Relaxed crystal structures

CdSn2Cl6 (R-3m), relaxed in r2SCAN+rVV10:
{"group": "R-3m", "cell": {"a": 4.056, "c": 52.656}, "sites": [["Cd", "3a", 0, 0, 0], ["Sn", "6c", 0, 0, 0.4426], ["Cl", "6c", 0, 0, 0.0788], ["Cl", "6c", 0, 0, 0.1936], ["Cl", "6c", 0, 0, 0.3083]]}

Li2PtCl6 (P-31m), relaxed in r2SCAN+rVV10:
{"group": "P-31m", "cell": {"a": 6.149, "c": 5.866}, "sites": [["Pt", "1a", 0, 0, 0], ["Li", "2c", "1/3", "2/3", 0], ["Cl", "6k", 0.3107, 0, 0.2288]]}

Hg2CdCl6 (P-31m), relaxed in r2SCAN+rVV10:
{"group": "P-31m", "cell": {"a": 6.711, "c": 5.801}, "sites": [["Cd", "1a", 0, 0, 0], ["Hg", "2c", "1/3", "2/3", 0], ["Cl", "6k", 0.328, 0, 0.251]]}

Na2TiCl6 (P-31m), relaxed in r2SCAN+rVV10:
{"group": "P-31m", "cell": {"a": 6.655, "c": 5.823}, "sites": [["Ti", "1a", 0, 0, 0], ["Na", "2c", "1/3", "2/3", 0], ["Cl", "6k", 0.2881, 0, 0.2354]]}

K2TiCl6 (P-31m), relaxed in r2SCAN+rVV10:
{"group": "P-31m", "cell": {"a": 7.372, "c": 5.881}, "sites": [["Ti", "1a", 0, 0, 0], ["K", "2c", "1/3", "2/3", 0], ["Cl", "6k", 0.2601, 0, 0.2329]]}

Li2SnCl6 (P-31m), relaxed in r2SCAN+rVV10:
{"group": "P-31m", "cell": {"a": 6.278, "c": 5.898}, "sites": [["Sn", "1a", 0, 0, 0], ["Li", "2c", "1/3", "2/3", 0], ["Cl", "6k", 0.3217, 0, 0.2353]]}
